Relaxed structures from a DFT study of Ti substituting for Ni at the coincidence interface of NiAl(110) with O-terminated α-quartz SiO2(0001)

They can include metastable forms and reference structures, such as a clean host or a free molecule. Learned potentials proposed many of the starting structures, and made any amorphous part.

A slab (Al92Ni91O96Si40Ti, net moment 2.3 μB), relaxed in r2SCAN with the first 54 atoms held:
320
Lattice="8.5906 0 0 0 20.2483 0 0 0 36.5" pbc="T T F"
Si 1.721 12.199 15.049
O 2.204 10.683 15.067
Si 1.805 7.101 15.336
Si 5.924 9.851 15.316
Si 1.688 17.089 15.341
Si 6.051 14.707 15.378
Si 6.151 19.43 15.353
Si 1.35 2.234 15.541
Si 5.831 4.633 15.468
O 5.475 0.411 16.125
O 1.165 8.38 16.137
O 6.087 8.532 16.229
O 5.422 11.062 16.289
O 6.557 13.489 16.318
O 2.344 15.921 16.283
O 1.01 3.581 16.354
O 2.326 6.003 16.386
O 5.229 15.69 16.383
O 0.728 17.831 16.438
O 6.41 18.176 16.367
O 6.87 3.853 16.504
Al 2.36 9.73 16.47
O 1.416 0.973 16.603
O 4.889 5.296 16.65
O 1.46 12.817 16.575
Al 8.49 4.444 17.481
Al 3.287 5 17.531
Al 5.874 12.322 17.498
Al 5.809 16.915 17.548
Al 3.006 16.685 17.829
Al 0.069 16.781 17.811
Al 0.117 0.612 17.944
Al 2.833 0.674 17.907
Al 5.644 0.659 17.853
Al 0.334 8.46 17.875
Al 0.188 12.48 17.932
Al 2.891 12.56 17.924
Ni 1.487 14.754 17.912
Al 5.774 8.43 17.958
Ni 4.417 14.513 18.017
Ni 7.367 14.653 18.017
Al 5.869 4.613 18.116
Ni 4.17 10.477 18.078
Ni 1.561 18.764 18.133
Ni 7.201 18.951 18.122
Ni 7.101 2.482 18.219
Ni 1.925 3.15 18.195
Ni 1.363 6.28 18.234
Ni 4.206 18.799 18.171
Ni 4.3 2.659 18.31
Ni 7.466 6.517 18.319
Ni 7.521 10.481 18.267
Ni 2.962 8.428 18.371
Ni 1.549 10.507 18.466
O 3.62 18.617 6.502
O 4.513 12.818 6.594
O 8.093 16.006 6.606
O 0.29 10.149 6.721
O 0.008 0.393 6.843
O 4.613 2.854 6.846
O 8.557 5.292 6.85
O 4.348 7.27 6.87
O 5.251 11.877 7.676
O 0.922 4.362 7.766
O 5.014 16.924 7.787
O 0.911 19.724 7.816
O 5.273 1.83 7.907
O 0.965 9.304 7.918
Si 7.527 16.323 8.05
Si 3.849 18.122 8.015
O 5.217 6.63 8.069
Si 4.049 12.87 8.143
Si 8.335 10.337 8.232
O 6.293 17.476 8.17
Si 8.287 0.368 8.429
Si 4.067 2.82 8.366
Si 8.296 5.2 8.44
Si 3.971 7.627 8.402
O 2.628 12.287 8.579
O 6.916 9.771 8.678
O 6.962 14.954 8.743
O 2.58 17.402 8.698
O 2.621 2.279 8.757
O 7.056 4.423 9.072
O 2.668 7.04 9.105
O 4.365 9.04 9.066
O 0.115 11.644 9.105
O 4.423 14.099 9.107
O 8.553 17.044 9.09
O 4.404 19.228 9.07
O 7.016 19.919 9.058
O 0.129 1.6 9.385
O 4.447 3.98 9.425
O 0.092 6.423 9.422
Si 5.734 9.573 9.749
Si 1.528 12.128 9.747
Si 5.807 14.618 9.796
Si 1.383 17.335 9.763
Si 5.695 19.638 9.929
Si 1.565 2.074 9.953
Si 5.845 4.386 10.131
Si 1.427 6.998 10.13
O 5.403 10.953 10.513
O 1.347 13.518 10.525
O 1.288 18.725 10.61
O 5.352 0.792 10.682
O 1.101 8.476 10.689
O 5.47 15.913 10.691
O 1.327 3.461 10.762
O 5.669 5.838 10.816
O 6.234 8.461 10.814
O 2.006 10.986 10.79
O 6.307 13.432 10.78
O 1.713 16.149 10.815
O 2.147 0.959 10.963
O 5.999 18.515 11.058
O 6.157 3.275 11.268
O 1.823 5.999 11.356
Si 1.655 9.666 11.636
Si 5.829 12.111 11.555
Si 1.589 14.736 11.551
Si 6.063 7.13 11.69
Si 5.787 17.074 11.747
Si 1.778 19.813 11.689
Si 5.725 1.824 11.849
Si 1.515 4.524 11.953
O 3.014 9.156 12.33
O 2.978 14.537 12.372
O 7.461 6.893 12.469
O 7.064 11.631 12.46
O 4.531 12.422 12.476
O 0.285 14.746 12.534
O 3.07 19.315 12.513
O 7.15 16.767 12.577
O 4.381 2.006 12.743
O 0.517 10.003 12.728
O 4.487 17.105 12.73
O 0.581 20.116 12.73
O 6.929 1.28 12.767
O 0.125 4.592 12.815
O 4.872 7.339 12.763
O 2.749 4.112 12.926
Si 3.886 13.626 13.338
Si 3.948 8.472 13.431
Si 8.174 15.881 13.443
Si 8.122 11.023 13.493
Si 3.876 18.369 13.533
Si 8.121 0.66 13.641
Si 8.047 5.869 13.561
Si 3.683 3.058 13.72
O 0.822 16.733 14.042
O 4.851 9.607 14.132
O 5.102 14.36 14.113
O 5.176 19.107 14.118
O 0.359 12.251 14.18
O 0.23 1.899 14.435
O 0.664 6.548 14.374
O 4.873 3.827 14.5
O 2.901 13.115 14.5
O 6.825 5.526 14.576
O 3.068 7.731 14.569
O 7.354 10.219 14.66
O 7.588 19.859 14.744
O 2.796 2.309 14.84
O 7.402 15.331 14.755
O 2.925 17.975 14.787
Ni 7.176 16.692 19.716
Ni 4.484 12.616 19.76
Ni 7.213 12.611 19.83
Ni 1.524 16.649 19.846
Ni 4.453 16.679 19.78
Ni 7.221 0.534 19.928
Al 0.119 14.619 19.903
Al 2.964 14.635 19.87
Al 5.853 14.645 19.899
Ni 1.517 0.439 19.989
Ni 4.36 0.492 19.992
Al 0.157 2.539 19.961
Ni 7.341 4.53 20.02
Ni 4.3 4.556 20.017
Al 5.814 6.528 20.044
Al 2.989 6.612 20.011
Ni 7.273 8.547 20
Al 5.834 10.586 19.981
Ni 1.553 12.589 20.02
Al 0.062 18.699 19.987
Al 5.801 18.743 19.991
Al 5.795 2.544 20.129
Ni 1.555 4.579 20.135
Ni 4.518 8.576 20.131
Al 2.918 18.689 20.058
Al 2.914 2.48 20.176
Al 0.157 6.572 20.22
Ni 1.48 8.594 20.25
Al 0.076 10.593 20.237
Al 3.065 10.556 20.167
Ni 1.545 14.629 21.888
Ni 7.24 14.637 21.924
Ni 4.418 14.663 21.886
Al 0.065 16.653 21.896
Al 2.975 16.654 21.903
Al 5.838 16.672 21.909
Al 0.076 0.473 22.005
Al 2.948 0.458 22.048
Al 5.822 0.474 22.02
Ni 7.28 2.497 22.029
Al 0.078 12.636 22.01
Al 3.025 12.634 21.988
Al 5.815 12.634 21.95
Ni 1.485 18.679 22.015
Ni 4.406 18.673 21.996
Ni 7.245 18.695 22.012
Ni 1.486 2.494 22.086
Ni 4.39 2.499 22.09
Al 0.105 4.526 22.11
Al 2.964 4.533 22.116
Al 5.83 4.522 22.064
Ni 4.409 6.538 22.057
Ni 7.238 6.527 22.108
Ni 1.581 6.562 22.149
Al 3.001 8.567 22.138
Al 5.861 8.559 22.11
Ni 1.578 10.614 22.126
Ni 4.453 10.59 22.118
Ni 7.197 10.621 22.105
Al 0.078 8.575 22.161
Al 0.103 14.64 23.945
Al 2.972 14.647 23.939
Ni 1.532 16.662 23.902
Ni 1.513 0.489 24.049
Ni 1.568 12.613 24.013
Ni 7.213 12.629 24.034
Al 5.816 14.656 23.956
Ni 4.404 16.685 23.972
Ni 7.236 16.667 23.996
Al 0.092 18.695 24.02
Al 2.947 18.696 24.005
Al 5.82 18.692 24.031
Ni 4.404 0.474 24.051
Ni 7.244 0.472 24.052
Al 0.085 2.505 24.101
Al 2.957 2.5 24.09
Al 5.836 2.489 24.098
Ni 1.533 4.533 24.134
Ni 4.417 4.512 24.121
Ni 7.248 4.526 24.131
Al 5.833 6.542 24.146
Ni 7.258 8.577 24.148
Al 0.097 10.606 24.09
Al 2.989 10.595 24.105
Al 5.832 10.602 24.128
Ni 4.419 12.618 24.083
Al 0.103 6.548 24.158
Al 2.984 6.544 24.153
Ni 1.542 8.578 24.163
Ni 4.418 8.559 24.151
Ni 4.352 14.683 25.946
Ni 7.284 14.669 25.945
Al 0.175 16.657 25.924
Al 2.954 0.468 26.046
Al 0.096 12.627 25.981
Ni 1.546 14.62 25.966
Al 2.91 16.671 25.957
Ni 4.331 18.685 26.008
Ni 7.295 18.658 26.026
Al 5.827 0.404 26.101
Al 0.103 0.481 26.05
Ni 1.555 2.493 26.101
Ni 4.391 2.483 26.124
Ni 7.236 2.482 26.118
Al 0.106 4.497 26.147
Al 2.982 4.527 26.13
Ni 1.546 10.605 26.092
Ni 4.404 10.592 26.107
Ni 7.252 10.619 26.097
Al 3.001 12.623 26.099
Al 5.786 16.661 26.087
Ni 1.529 18.711 26.055
Al 5.821 4.528 26.164
Ni 1.508 6.54 26.221
Ni 7.302 6.542 26.22
Ni 4.401 6.564 26.169
Al 0.106 8.585 26.178
Al 2.964 8.569 26.158
Al 5.846 8.573 26.162
Al 5.775 12.707 26.193
Ni 1.489 12.649 27.913
Ni 7.343 12.627 27.927
Ni 4.185 16.588 27.942
Ni 7.456 16.658 27.852
Ni 4.35 0.438 28.017
Ni 1.549 0.451 27.979
Ni 7.304 0.49 28.015
Ni 1.589 4.486 28.049
Ni 5.867 14.754 27.951
Ni 1.49 16.677 28.028
Ni 5.79 18.53 27.964
Ni 7.253 4.466 28.12
Ni 7.299 8.604 28.147
Ni 4.38 8.704 28.071
Al 0.076 14.599 28.052
Al 2.99 14.572 28.073
Al 0.066 18.759 28.101
Al 2.969 2.444 28.244
Al 5.806 2.422 28.177
Al 0.124 2.48 28.221
Ni 4.373 4.505 28.161
Al 5.804 6.646 28.22
Ni 1.536 8.589 28.152
Al 0.116 10.677 28.171
Al 2.946 10.698 28.165
Al 5.862 10.66 28.15
Al 3.013 18.671 28.163
Al 2.992 6.572 28.285
Ti 0.112 6.441 28.361
Al 5.862 16.719 29.571
Al 5.859 19.987 29.697
Al 8.585 16.674 29.95
Al 5.882 4.559 29.988
Al 0.123 8.564 30.054

A slab (Al92Ni91O96Si40Ti, net moment 1.6 μB), relaxed in r2SCAN with the first 54 atoms held:
320
Lattice="8.5906 0 0 0 20.2483 0 0 0 36.5" pbc="T T F"
Si 1.721 12.199 15.049
O 2.204 10.683 15.067
Si 1.805 7.101 15.336
Si 5.924 9.851 15.316
Si 1.688 17.089 15.341
Si 6.051 14.707 15.378
Si 6.151 19.43 15.353
Si 1.35 2.234 15.541
Si 5.831 4.633 15.468
O 5.475 0.411 16.125
O 1.165 8.38 16.137
O 6.087 8.532 16.229
O 5.422 11.062 16.289
O 6.557 13.489 16.318
O 2.344 15.921 16.283
O 1.01 3.581 16.354
O 2.326 6.003 16.386
O 5.229 15.69 16.383
O 0.728 17.831 16.438
O 6.41 18.176 16.367
O 6.87 3.853 16.504
Al 2.36 9.73 16.47
O 1.416 0.973 16.603
O 4.889 5.296 16.65
O 1.46 12.817 16.575
Al 8.49 4.444 17.481
Al 3.287 5 17.531
Al 5.874 12.322 17.498
Al 5.809 16.915 17.548
Al 3.006 16.685 17.829
Al 0.069 16.781 17.811
Al 0.117 0.612 17.944
Al 2.833 0.674 17.907
Al 5.644 0.659 17.853
Al 0.334 8.46 17.875
Al 0.188 12.48 17.932
Al 2.891 12.56 17.924
Ni 1.487 14.754 17.912
Al 5.774 8.43 17.958
Ni 4.417 14.513 18.017
Ni 7.367 14.653 18.017
Al 5.869 4.613 18.116
Ni 4.17 10.477 18.078
Ni 1.561 18.764 18.133
Ni 7.201 18.951 18.122
Ni 7.101 2.482 18.219
Ni 1.925 3.15 18.195
Ni 1.363 6.28 18.234
Ni 4.206 18.799 18.171
Ni 4.3 2.659 18.31
Ni 7.466 6.517 18.319
Ni 7.521 10.481 18.267
Ni 2.962 8.428 18.371
Ni 1.549 10.507 18.466
O 3.619 18.617 6.502
O 4.516 12.816 6.594
O 8.095 16.004 6.606
O 0.292 10.147 6.722
O 0.007 0.394 6.843
O 4.614 2.854 6.846
O 8.558 5.292 6.85
O 4.348 7.269 6.869
O 5.254 11.876 7.678
O 0.924 4.362 7.765
O 5.016 16.925 7.784
O 0.912 19.725 7.816
O 5.274 1.83 7.908
O 0.967 9.304 7.92
Si 7.528 16.323 8.05
Si 3.851 18.122 8.015
O 5.218 6.63 8.068
Si 4.052 12.869 8.143
Si 8.337 10.337 8.233
O 6.295 17.477 8.168
Si 8.288 0.369 8.43
Si 4.068 2.82 8.366
Si 8.298 5.2 8.44
Si 3.972 7.627 8.401
O 2.631 12.287 8.58
O 6.918 9.771 8.679
O 6.963 14.955 8.744
O 2.583 17.401 8.699
O 2.622 2.279 8.757
O 7.057 4.423 9.072
O 2.671 7.04 9.106
O 4.366 9.041 9.064
O 0.117 11.644 9.105
O 4.425 14.1 9.107
O 8.556 17.044 9.089
O 4.405 19.229 9.068
O 7.017 19.919 9.06
O 0.129 1.601 9.385
O 4.448 3.98 9.424
O 0.094 6.423 9.421
Si 5.735 9.574 9.749
Si 1.53 12.129 9.748
Si 5.808 14.618 9.796
Si 1.385 17.335 9.763
Si 5.695 19.639 9.929
Si 1.565 2.075 9.953
Si 5.846 4.387 10.13
Si 1.428 6.998 10.13
O 5.403 10.954 10.511
O 1.348 13.519 10.524
O 1.29 18.726 10.609
O 5.352 0.793 10.682
O 1.102 8.477 10.688
O 5.469 15.914 10.69
O 1.328 3.462 10.762
O 5.67 5.838 10.815
O 6.233 8.462 10.814
O 2.007 10.988 10.791
O 6.307 13.433 10.781
O 1.714 16.151 10.816
O 2.147 0.96 10.964
O 5.998 18.516 11.058
O 6.157 3.275 11.268
O 1.823 6 11.357
Si 1.655 9.667 11.636
Si 5.829 12.111 11.555
Si 1.589 14.737 11.551
Si 6.063 7.13 11.69
Si 5.787 17.075 11.746
Si 1.778 19.814 11.688
Si 5.725 1.824 11.849
Si 1.516 4.524 11.953
O 3.014 9.156 12.33
O 2.978 14.537 12.372
O 7.461 6.894 12.469
O 7.065 11.63 12.46
O 4.532 12.421 12.476
O 0.285 14.747 12.534
O 3.07 19.316 12.513
O 7.15 16.767 12.577
O 4.382 2.007 12.743
O 0.518 10.003 12.729
O 4.487 17.106 12.73
O 0.58 20.116 12.729
O 6.929 1.28 12.766
O 0.125 4.593 12.814
O 4.872 7.338 12.763
O 2.749 4.113 12.926
Si 3.886 13.626 13.338
Si 3.948 8.472 13.431
Si 8.173 15.882 13.443
Si 8.122 11.023 13.493
Si 3.876 18.369 13.533
Si 8.121 0.66 13.641
Si 8.047 5.869 13.561
Si 3.683 3.058 13.719
O 0.822 16.734 14.042
O 4.851 9.607 14.132
O 5.101 14.361 14.114
O 5.176 19.107 14.118
O 0.359 12.251 14.18
O 0.23 1.899 14.435
O 0.664 6.548 14.374
O 4.873 3.827 14.499
O 2.901 13.115 14.5
O 6.825 5.527 14.576
O 3.068 7.731 14.57
O 7.354 10.218 14.66
O 7.588 19.859 14.744
O 2.796 2.309 14.84
O 7.402 15.331 14.754
O 2.925 17.975 14.787
Ni 7.177 16.689 19.723
Ni 4.481 12.616 19.769
Ni 7.212 12.617 19.828
Ni 4.452 16.676 19.783
Ni 7.221 0.531 19.921
Al 0.16 2.537 19.949
Al 0.12 14.62 19.906
Al 2.965 14.635 19.875
Al 5.851 14.645 19.905
Ni 1.526 16.648 19.854
Ni 1.516 0.431 19.986
Ni 4.361 0.489 19.993
Ni 7.345 4.528 20.014
Ni 4.298 4.552 20.012
Al 5.811 6.527 20.038
Al 2.99 6.612 20.006
Ni 7.271 8.547 20.005
Al 5.836 10.588 19.983
Ni 1.553 12.588 20.02
Al 0.062 18.693 19.995
Al 5.801 18.738 19.999
Al 5.796 2.543 20.121
Ni 1.555 4.578 20.129
Ni 4.518 8.577 20.133
Al 2.92 18.683 20.065
Al 2.913 2.474 20.166
Al 0.159 6.574 20.215
Ni 1.481 8.596 20.248
Al 0.076 10.595 20.238
Al 3.063 10.557 20.168
Ni 1.546 14.629 21.893
Ni 7.246 14.643 21.929
Ni 4.412 14.654 21.902
Al 0.077 16.651 21.912
Al 2.97 16.653 21.921
Al 5.833 16.669 21.918
Al 0.08 0.462 21.998
Al 2.939 0.451 22.042
Al 5.827 0.472 22.015
Ni 7.291 2.494 22.003
Al 0.081 12.637 22.014
Al 3.019 12.629 21.997
Al 5.821 12.632 21.958
Ni 1.49 18.674 22.037
Ni 4.404 18.678 22.021
Ni 7.245 18.686 22.03
Ni 1.48 2.486 22.061
Ni 4.384 2.501 22.067
Al 0.112 4.528 22.103
Al 2.952 4.532 22.106
Al 5.833 4.519 22.055
Ni 4.406 6.53 22.054
Ni 7.236 6.519 22.094
Ni 1.587 6.565 22.136
Al 3.002 8.568 22.136
Al 5.864 8.557 22.11
Ni 1.571 10.604 22.133
Ni 4.457 10.59 22.112
Ni 7.204 10.617 22.11
Al 0.076 8.572 22.16
Ni 4.39 0.484 24.017
Ni 7.262 0.467 24.033
Ni 1.561 12.611 24.028
Ni 7.23 12.623 24.04
Al 0.116 14.644 23.963
Al 2.957 14.649 23.958
Al 5.823 14.647 23.964
Ni 1.538 16.674 23.958
Ni 4.395 16.677 23.98
Ni 7.248 16.659 23.994
Al 0.084 18.689 24.047
Al 2.966 18.694 24.044
Ni 1.511 0.469 24.06
Al 0.106 2.507 24.064
Al 2.927 2.498 24.051
Al 5.844 2.499 24.066
Ni 4.396 4.507 24.088
Ni 7.274 4.538 24.124
Al 2.994 6.548 24.148
Al 5.822 6.536 24.127
Al 0.101 6.555 24.131
Ni 4.424 8.56 24.142
Al 0.097 10.6 24.1
Al 2.989 10.596 24.107
Al 5.837 10.606 24.129
Ni 4.412 12.62 24.089
Al 5.816 18.692 24.055
Ni 1.527 4.552 24.157
Ni 1.537 8.577 24.164
Ni 7.26 8.57 24.163
Ni 4.336 14.677 25.942
Al 5.824 0.459 26.045
Ni 4.315 2.489 26.014
Ni 7.333 2.511 26.03
Al 0.104 12.627 26.003
Ni 1.547 14.646 26.026
Ni 7.305 14.67 25.951
Al 5.793 16.632 26.046
Al 0.145 16.68 25.986
Al 2.941 16.686 26.033
Al 0.087 0.469 26.076
Al 2.969 0.457 26.058
Ni 1.537 2.499 26.106
Al 2.979 4.536 26.148
Al 5.814 4.539 26.108
Ni 1.564 6.564 26.136
Ni 7.232 6.561 26.137
Al 2.99 8.584 26.142
Ni 1.53 10.587 26.099
Ni 4.407 10.601 26.096
Ni 7.269 10.6 26.113
Al 2.992 12.614 26.115
Ni 1.537 18.711 26.068
Ni 4.422 18.684 26.143
Ni 7.216 18.686 26.097
Al 0.101 4.562 26.198
Ni 4.409 6.568 26.197
Al 0.103 8.545 26.194
Al 5.821 8.582 26.151
Al 5.788 12.682 26.183
Al 5.815 2.488 27.834
Ni 1.484 12.641 27.933
Ni 7.351 12.581 27.95
Ni 5.836 14.587 27.909
Ni 7.316 16.688 27.894
Ni 1.567 0.51 27.981
Ni 4.384 0.465 28.042
Ni 7.233 0.477 28.048
Ni 4.352 16.633 28.016
Ni 1.58 4.491 28.075
Ni 7.18 4.494 28.136
Ni 4.413 4.597 28.147
Ni 0.102 6.46 28.11
Ni 1.579 8.624 28.093
Ni 4.397 8.649 28.084
Ni 7.229 8.63 28.102
Al 0.036 14.583 28.106
Al 3.045 14.567 28.087
Ni 1.475 16.624 28.067
Al 0.126 18.755 28.113
Al 0.087 2.509 28.208
Al 3.007 2.526 28.232
Al 0.126 10.64 28.222
Al 5.843 10.642 28.163
Al 2.958 10.669 28.164
Al 2.943 18.667 28.195
Al 2.895 6.579 28.271
Al 5.907 6.599 28.289
Ti 5.827 18.681 28.289
Al 5.923 16.04 29.73
Al 0.114 7.986 29.794
Al 5.787 0.993 29.981
Al 5.741 3.833 30.017
Al 8.527 16.68 29.962

A slab (Al92Ni91O96Si40Ti, net moment 1.4 μB), relaxed in r2SCAN with the first 54 atoms held:
320
Lattice="8.5906 0 0 0 20.2483 0 0 0 36.5" pbc="T T F"
Si 1.721 12.199 15.049
O 2.204 10.683 15.067
Si 1.805 7.101 15.336
Si 5.924 9.851 15.316
Si 1.688 17.089 15.341
Si 6.051 14.707 15.378
Si 6.151 19.43 15.353
Si 1.35 2.234 15.541
Si 5.831 4.633 15.468
O 5.475 0.411 16.125
O 1.165 8.38 16.137
O 6.087 8.532 16.229
O 5.422 11.062 16.289
O 6.557 13.489 16.318
O 2.344 15.921 16.283
O 1.01 3.581 16.354
O 2.326 6.003 16.386
O 5.229 15.69 16.383
O 0.728 17.831 16.438
O 6.41 18.176 16.367
O 6.87 3.853 16.504
Al 2.36 9.73 16.47
O 1.416 0.973 16.603
O 4.889 5.296 16.65
O 1.46 12.817 16.575
Al 8.49 4.444 17.481
Al 3.287 5 17.531
Al 5.874 12.322 17.498
Al 5.809 16.915 17.548
Al 3.006 16.685 17.829
Al 0.069 16.781 17.811
Al 0.117 0.612 17.944
Al 2.833 0.674 17.907
Al 5.644 0.659 17.853
Al 0.334 8.46 17.875
Al 0.188 12.48 17.932
Al 2.891 12.56 17.924
Ni 1.487 14.754 17.912
Al 5.774 8.43 17.958
Ni 4.417 14.513 18.017
Ni 7.367 14.653 18.017
Al 5.869 4.613 18.116
Ni 4.17 10.477 18.078
Ni 1.561 18.764 18.133
Ni 7.201 18.951 18.122
Ni 7.101 2.482 18.219
Ni 1.925 3.15 18.195
Ni 1.363 6.28 18.234
Ni 4.206 18.799 18.171
Ni 4.3 2.659 18.31
Ni 7.466 6.517 18.319
Ni 7.521 10.481 18.267
Ni 2.962 8.428 18.371
Ni 1.549 10.507 18.466
O 3.619 18.618 6.503
O 4.514 12.817 6.594
O 8.093 16.005 6.605
O 0.291 10.148 6.721
O 0.009 0.394 6.843
O 4.613 2.854 6.846
O 8.557 5.292 6.85
O 4.348 7.269 6.87
O 5.251 11.876 7.678
O 0.922 4.362 7.766
O 5.014 16.924 7.787
O 0.911 19.725 7.816
O 5.272 1.83 7.907
O 0.965 9.303 7.918
Si 7.527 16.323 8.05
Si 3.849 18.122 8.016
O 5.217 6.63 8.069
Si 4.05 12.869 8.143
Si 8.335 10.337 8.232
O 6.292 17.476 8.17
Si 8.287 0.369 8.429
Si 4.066 2.82 8.366
Si 8.296 5.2 8.441
Si 3.971 7.627 8.402
O 2.628 12.287 8.579
O 6.916 9.771 8.678
O 6.962 14.954 8.742
O 2.58 17.402 8.698
O 2.621 2.279 8.757
O 7.056 4.423 9.072
O 2.669 7.04 9.105
O 4.365 9.041 9.066
O 0.115 11.643 9.105
O 4.423 14.099 9.107
O 8.553 17.044 9.089
O 4.404 19.228 9.07
O 7.016 19.92 9.058
O 0.129 1.6 9.385
O 4.447 3.979 9.425
O 0.092 6.423 9.422
Si 5.734 9.573 9.749
Si 1.529 12.128 9.747
Si 5.807 14.618 9.795
Si 1.383 17.335 9.763
Si 5.695 19.638 9.929
Si 1.565 2.074 9.953
Si 5.846 4.386 10.13
Si 1.427 6.998 10.13
O 5.403 10.953 10.513
O 1.347 13.518 10.525
O 1.288 18.725 10.611
O 5.352 0.792 10.682
O 1.101 8.476 10.689
O 5.47 15.913 10.69
O 1.327 3.461 10.763
O 5.669 5.838 10.816
O 6.234 8.461 10.814
O 2.006 10.986 10.79
O 6.307 13.432 10.78
O 1.712 16.149 10.815
O 2.147 0.959 10.963
O 6 18.515 11.057
O 6.157 3.275 11.268
O 1.823 5.999 11.357
Si 1.655 9.666 11.636
Si 5.829 12.111 11.555
Si 1.588 14.736 11.551
Si 6.063 7.13 11.69
Si 5.788 17.074 11.746
Si 1.777 19.813 11.689
Si 5.725 1.824 11.849
Si 1.515 4.524 11.953
O 3.014 9.156 12.33
O 2.977 14.537 12.372
O 7.461 6.893 12.469
O 7.064 11.631 12.46
O 4.531 12.422 12.476
O 0.285 14.746 12.534
O 3.07 19.315 12.513
O 7.151 16.767 12.577
O 4.381 2.006 12.743
O 0.517 10.003 12.728
O 4.487 17.106 12.73
O 0.581 20.116 12.73
O 6.929 1.28 12.767
O 0.125 4.592 12.815
O 4.872 7.339 12.763
O 2.749 4.113 12.926
Si 3.886 13.626 13.338
Si 3.948 8.472 13.431
Si 8.174 15.881 13.443
Si 8.122 11.023 13.493
Si 3.876 18.369 13.533
Si 8.121 0.66 13.641
Si 8.047 5.869 13.561
Si 3.683 3.058 13.72
O 0.822 16.733 14.042
O 4.851 9.607 14.132
O 5.101 14.36 14.114
O 5.176 19.108 14.118
O 0.358 12.251 14.18
O 0.23 1.899 14.435
O 0.664 6.548 14.374
O 4.874 3.826 14.5
O 2.901 13.115 14.5
O 6.825 5.526 14.576
O 3.068 7.731 14.569
O 7.354 10.218 14.66
O 7.588 19.859 14.744
O 2.796 2.309 14.84
O 7.402 15.331 14.755
O 2.925 17.975 14.787
Ni 7.178 16.689 19.719
Ni 4.479 12.616 19.769
Ni 7.212 12.616 19.822
Ni 1.525 16.651 19.847
Ni 4.454 16.679 19.778
Ni 7.224 0.533 19.928
Al 0.121 14.619 19.903
Al 2.962 14.636 19.871
Al 5.852 14.645 19.898
Ni 1.518 0.44 19.99
Ni 4.359 0.491 19.994
Al 0.159 2.54 19.963
Ni 7.337 4.527 20.024
Ni 4.301 4.555 20.016
Al 5.813 6.529 20.037
Al 2.988 6.612 20.006
Ni 7.271 8.548 20
Al 5.835 10.588 19.981
Ni 1.552 12.588 20.02
Al 0.063 18.699 19.986
Al 5.803 18.743 19.991
Al 5.795 2.542 20.13
Ni 1.557 4.577 20.138
Ni 4.519 8.579 20.127
Al 2.919 18.69 20.057
Al 2.915 2.48 20.181
Al 0.153 6.569 20.216
Ni 1.476 8.592 20.246
Al 0.073 10.595 20.237
Al 3.061 10.556 20.169
Ni 1.546 14.632 21.89
Ni 7.239 14.644 21.919
Ni 4.417 14.655 21.885
Al 0.069 16.654 21.898
Al 2.978 16.654 21.904
Al 5.835 16.672 21.909
Al 0.079 0.474 22.007
Al 5.828 0.474 22.023
Ni 7.282 2.494 22.028
Ni 4.412 6.539 22.042
Al 0.075 12.637 22.009
Al 3.019 12.631 21.993
Al 5.819 12.633 21.952
Ni 1.489 18.681 22.014
Ni 4.406 18.677 21.995
Ni 7.249 18.692 22.009
Al 2.949 0.462 22.053
Ni 1.482 2.502 22.096
Ni 4.396 2.498 22.096
Al 0.1 4.526 22.111
Al 2.969 4.53 22.121
Al 5.83 4.519 22.067
Ni 7.23 6.524 22.096
Ni 1.578 6.557 22.135
Al 2.998 8.568 22.13
Al 5.863 8.56 22.11
Ni 1.566 10.605 22.132
Ni 4.456 10.593 22.112
Ni 7.199 10.619 22.11
Al 0.069 8.57 22.159
Al 0.103 14.643 23.944
Al 2.971 14.646 23.942
Ni 1.538 16.669 23.91
Ni 1.557 12.609 24.018
Ni 7.214 12.628 24.035
Al 5.816 14.655 23.955
Ni 4.407 16.686 23.974
Ni 7.235 16.669 23.996
Al 0.096 18.698 24.021
Al 2.955 18.702 24.003
Al 5.825 18.695 24.024
Ni 1.509 0.492 24.052
Ni 4.418 0.485 24.056
Ni 7.256 0.479 24.063
Al 0.082 2.512 24.113
Al 2.963 2.502 24.095
Al 5.852 2.495 24.111
Ni 1.518 4.536 24.133
Ni 4.44 4.501 24.128
Ni 7.245 4.531 24.144
Al 0.084 6.548 24.143
Al 3.002 6.54 24.115
Al 5.822 6.54 24.143
Ni 4.417 8.565 24.132
Al 0.09 10.6 24.095
Al 2.982 10.597 24.101
Al 5.833 10.603 24.13
Ni 4.419 12.614 24.091
Ni 1.527 8.577 24.153
Ni 7.258 8.563 24.175
Ni 4.354 14.682 25.95
Ni 7.283 14.67 25.942
Al 0.177 16.658 25.925
Al 2.97 0.475 26.037
Al 0.085 12.629 25.984
Ni 1.542 14.619 25.969
Al 2.918 16.67 25.961
Ni 1.543 18.706 26.048
Ni 4.349 18.692 26.004
Ni 7.292 18.653 26.017
Al 5.84 0.418 26.101
Al 0.107 0.471 26.071
Ni 1.544 2.491 26.1
Ni 4.421 2.484 26.13
Al 2.966 4.505 26.106
Ni 1.598 6.55 26.073
Al 2.971 8.592 26.124
Ni 1.522 10.613 26.094
Ni 4.394 10.615 26.094
Ni 7.264 10.604 26.105
Al 2.989 12.629 26.097
Al 5.788 16.658 26.085
Ni 7.265 2.508 26.169
Al 0.1 4.547 26.171
Al 5.844 4.528 26.223
Ni 4.373 6.555 26.168
Ni 7.189 6.559 26.202
Al 0.111 8.547 26.198
Al 5.799 8.589 26.156
Al 5.776 12.702 26.201
Ni 1.467 12.649 27.918
Ni 7.347 12.616 27.935
Ni 4.194 16.568 27.945
Ni 7.458 16.655 27.85
Ni 1.613 0.402 27.969
Ni 4.38 0.46 28.02
Ni 7.259 0.467 28.033
Ni 0.209 6.546 28.032
Ni 5.877 14.745 27.953
Ni 1.494 16.673 28.03
Ni 5.795 18.518 27.962
Ni 1.559 4.437 28.076
Ni 4.292 4.561 28.102
Ni 7.232 8.622 28.101
Ni 1.613 8.72 28.118
Ni 4.325 8.72 28.074
Al 0.068 14.596 28.059
Al 2.983 14.562 28.076
Al 0.071 18.758 28.088
Al 0.196 2.352 28.224
Al 2.988 2.454 28.225
Al 5.834 2.488 28.245
Al 5.851 10.647 28.157
Al 0.096 10.654 28.226
Al 2.961 10.752 28.169
Al 3.052 18.656 28.164
Al 2.834 6.588 28.255
Al 5.707 6.723 28.29
Ti 7.522 4.724 28.63
Al 5.868 16.709 29.576
Al 5.819 19.934 29.723
Al 0.117 7.974 29.789
Al 8.587 16.682 29.951
Al 5.348 4.588 30.111
